Relaxed surfaces of Zr3GeN (Cmcm)

Miller indices refer to the conventional cell with roughly a = 3.5 Å, b = 11.2 Å, c = 8.7 Å. A slab's termination, or an adsorbate's site, needn't be the most stable one. Unless it was free, the lattice is the bulk crystal's, which may come from another functional.

A (010) slab with N2Zr6 beyond the crystal's formula (4 Ge, 6 N and 18 Zr atoms), relaxed in r2SCAN:
28
Lattice="3.5007 0 0 0 8.6373 0 0 0 29.0608" pbc="T T F"
Zr 0 4.861 7.617
Zr 0 8.095 7.617
Zr 1.75 2.159 8.426
N 1.75 4.342 8.911
N 1.75 8.614 8.911
Zr 1.75 6.478 9.642
Zr 0 0.442 10.407
Zr 0 3.876 10.407
Ge 1.75 2.159 11.746
Ge 0 6.478 11.749
Zr 1.75 4.778 13.089
Zr 1.75 8.178 13.089
Zr 0 2.159 13.874
N 0 0 14.53
N 0 4.319 14.53
Zr 0 6.478 15.186
Zr 1.75 0.459 15.972
Zr 1.75 3.859 15.972
Ge 0 2.159 17.312
Ge 1.75 6.478 17.315
Zr 0 4.761 18.653
Zr 0 8.195 18.653
Zr 1.75 2.159 19.419
N 1.75 0.023 20.15
N 1.75 4.296 20.15
Zr 1.75 6.478 20.635
Zr 0 0.543 21.444
Zr 0 3.776 21.444

A (010) slab with N2Zr6 beyond the crystal's formula (6 Ge, 8 N and 24 Zr atoms), relaxed in r2SCAN:
38
Lattice="3.5007 0 0 0 17.2746 0 0 0 26.2262" pbc="T T F"
Ge 0 15.149 7.642
Zr 1.75 13.429 8.867
Zr 1.75 16.843 8.898
Zr 1.75 4.87 9.02
Zr 1.75 8.031 9
Zr 0 2.22 9.841
Zr 0 10.739 9.8
N 0 12.91 10.241
N 0 0.056 10.297
N 0 4.367 10.348
N 0 8.576 10.289
Zr 0 15.121 10.891
Zr 0 6.471 11.074
Zr 1.75 12.517 11.734
Zr 1.75 0.455 11.791
Zr 1.75 3.876 11.844
Zr 1.75 9.07 11.783
Ge 0 10.807 13.038
Ge 1.75 15.125 13.069
Ge 0 2.15 13.157
Ge 1.75 6.468 13.188
Zr 0 8.205 14.444
Zr 0 13.398 14.383
Zr 0 16.82 14.436
Zr 0 4.758 14.492
Zr 1.75 10.804 15.152
Zr 1.75 2.154 15.335
N 1.75 8.698 15.937
N 1.75 12.908 15.878
N 1.75 17.218 15.929
N 1.75 4.365 15.985
Zr 1.75 6.536 16.427
Zr 1.75 15.055 16.385
Zr 0 9.244 17.226
Zr 0 12.405 17.206
Zr 0 0.431 17.328
Zr 0 3.845 17.359
Ge 1.75 2.126 18.584

A (010) slab (8 Ge, 8 N and 24 Zr atoms), relaxed in r2SCAN:
40
Lattice="7.0015 0 0 0 8.6373 0 0 0 26.2262" pbc="T T F"
Ge 0.013 6.478 7.655
Ge 1.783 2.159 7.835
Zr 1.719 4.768 8.894
Zr 5.272 4.848 8.948
Zr 5.272 8.108 8.948
Zr 1.719 8.188 8.894
Zr 3.532 2.159 9.835
Zr 6.966 2.159 9.813
N 0.005 0.002 10.286
N 0.005 4.316 10.286
N 3.495 4.339 10.285
N 3.495 8.617 10.285
Zr 0.01 6.478 10.992
Zr 3.49 6.478 10.981
Zr 1.749 0.436 11.79
Zr 5.255 0.429 11.791
Zr 1.749 3.882 11.79
Zr 5.255 3.89 11.791
Ge -0.001 2.159 13.113
Ge 3.499 2.159 13.094
Ge 1.752 6.478 13.132
Ge 5.252 6.478 13.113
Zr 6.998 4.748 14.435
Zr 3.502 4.755 14.436
Zr 3.502 8.201 14.436
Zr 6.998 8.208 14.435
Zr 1.762 2.159 15.246
Zr 5.241 2.159 15.234
N 1.756 0.021 15.942
N 1.756 4.298 15.942
N 5.246 4.321 15.941
N 5.246 8.635 15.941
Zr 1.719 6.478 16.391
Zr 5.286 6.478 16.413
Zr 3.532 0.45 17.332
Zr 6.98 0.53 17.278
Zr 6.98 3.789 17.278
Zr 3.532 3.869 17.332
Ge 3.468 6.478 18.391
Ge 5.238 2.159 18.571

A (010) slab with Ge2 beyond the crystal's formula (10 Ge, 8 N and 24 Zr atoms), relaxed in r2SCAN:
42
Lattice="7.0015 0 0 0 8.6373 0 0 0 26.2262" pbc="T T F"
Ge 0.009 6.478 7.714
Ge 3.49 6.478 7.716
Ge 5.252 2.159 7.83
Zr 5.252 4.717 8.831
Zr 5.252 8.239 8.831
Zr 1.75 4.762 8.894
Zr 1.75 8.194 8.894
Zr 0.013 2.159 9.842
Zr 3.491 2.159 9.842
N 3.512 0.015 10.307
N 6.991 0.013 10.308
N 3.512 4.303 10.307
N 6.991 4.306 10.308
Zr 0.001 6.478 10.928
Zr 3.498 6.478 10.928
Zr 1.751 0.422 11.796
Zr 5.252 0.428 11.795
Zr 1.751 3.897 11.796
Zr 5.252 3.891 11.795
Ge 3.5 2.159 13.128
Ge 7 2.159 13.116
Ge 1.751 6.478 13.099
Ge 5.253 6.478 13.11
Zr -0.001 4.746 14.432
Zr 3.5 4.74 14.43
Zr -0.001 8.21 14.432
Zr 3.5 8.216 14.43
Zr 1.753 2.159 15.299
Zr 5.25 2.159 15.298
N 1.74 4.334 15.919
N 5.261 4.332 15.918
N 1.74 8.622 15.919
N 5.261 8.624 15.918
Zr 1.76 6.478 16.384
Zr 5.238 6.478 16.384
Zr 3.501 0.443 17.332
Zr 3.501 3.875 17.332
Zr 7.001 0.398 17.396
Zr 7.001 3.921 17.396
Ge 0 6.478 18.396
Ge 1.761 2.159 18.51
Ge 5.242 2.159 18.512

A (010) slab with Ge2Zr2 beyond the crystal's formula (10 Ge, 8 N and 26 Zr atoms), relaxed in r2SCAN:
44
Lattice="7.0015 0 0 0 8.6373 0 0 0 28.8633" pbc="T T F"
Zr 0.002 0.62 7.871
Ge 0 6.574 8.782
Ge 1.931 2.049 8.918
Ge 5.074 2.054 8.918
Zr 1.725 4.816 10.174
Zr 5.276 4.817 10.172
Zr 1.735 8.194 10.276
Zr 5.265 8.193 10.276
Zr 0 2.141 10.994
Zr 3.5 2.163 11.117
N 7 4.328 11.513
N 3.503 4.355 11.552
N 3.501 8.635 11.672
N 7 8.632 11.673
Zr 0 6.468 12.307
Zr 3.499 6.471 12.3
Zr 1.734 0.436 13.119
Zr 5.268 0.433 13.124
Zr 1.747 3.885 13.063
Zr 5.255 3.885 13.064
Ge 0.001 2.183 14.443
Ge 3.499 2.179 14.428
Ge 1.752 6.458 14.436
Ge 5.25 6.454 14.421
Zr 3.517 8.201 15.744
Zr 6.985 8.204 15.74
Zr 3.504 4.753 15.8
Zr 6.997 4.753 15.8
Zr 1.752 2.166 16.564
Zr 5.251 2.169 16.557
N 1.75 0.002 17.192
N 5.252 0.005 17.19
N 1.748 4.282 17.311
N 5.253 4.309 17.35
Zr 1.751 6.474 17.746
Zr 5.251 6.497 17.87
Zr 3.517 0.443 18.587
Zr 6.987 0.444 18.588
Zr 3.526 3.822 18.689
Zr 6.976 3.821 18.691
Ge 0.177 6.583 19.946
Ge 3.32 6.589 19.945
Ge 5.251 2.063 20.082
Zr 5.249 8.017 20.992

A (010) slab with Ge2 beyond the crystal's formula (6 Ge, 4 N and 12 Zr atoms), relaxed in r2SCAN:
22
Lattice="3.5007 0 0 0 8.6373 0 0 0 26.2262" pbc="T T F"
Ge 1.75 2.159 7.722
Ge 0 6.478 7.721
Zr 1.75 4.719 8.826
Zr 1.75 8.237 8.826
Zr 0 2.159 9.815
N 0 0.013 10.303
N 0 4.305 10.303
Zr 0 6.478 10.931
Zr 1.75 0.417 11.785
Zr 1.75 3.901 11.785
Ge 0 2.159 13.129
Ge 1.75 6.478 13.097
Zr 0 4.736 14.441
Zr 0 8.22 14.441
Zr 1.75 2.159 15.295
N 1.75 4.332 15.923
N 1.75 8.624 15.923
Zr 1.75 6.478 16.411
Zr 0 0.401 17.401
Zr 0 3.918 17.401
Ge 1.75 2.159 18.506
Ge 0 6.478 18.504
